Relaxed crystal structures

ZrPt (P63/mmc), relaxed in r2SCAN:
{"group": "P6_3/mmc", "cell": {"a": 4.152, "c": 5.527}, "sites": [["Pt", "2a", 0, 0, 0], ["Zr", "2c", "1/3", "2/3", 0.25]]}

YPt (P63/mmc), relaxed in BEEF-vdW:
{"group": "P6_3/mmc", "cell": {"a": 4.396, "c": 5.783}, "sites": [["Pt", "2a", 0, 0, 0], ["Y", "2c", "1/3", "2/3", 0.25]]}

YPt (P63/mmc), relaxed in PBEsol:
{"group": "P6_3/mmc", "cell": {"a": 4.351, "c": 5.58}, "sites": [["Pt", "2a", 0, 0, 0], ["Y", "2c", "1/3", "2/3", 0.25]]}

MgPt (P63/mmc), relaxed in r2SCAN:
{"group": "P6_3/mmc", "cell": {"a": 4.017, "c": 5.374}, "sites": [["Pt", "2a", 0, 0, 0], ["Mg", "2c", "1/3", "2/3", 0.25]]}

CaPt (P4/mmm), relaxed in r2SCAN:
{"group": "P4/mmm", "cell": {"a": 3.53, "c": 3.326}, "sites": [["Ca", "1a", 0, 0, 0], ["Pt", "1d", 0.5, 0.5, 0.5]]}
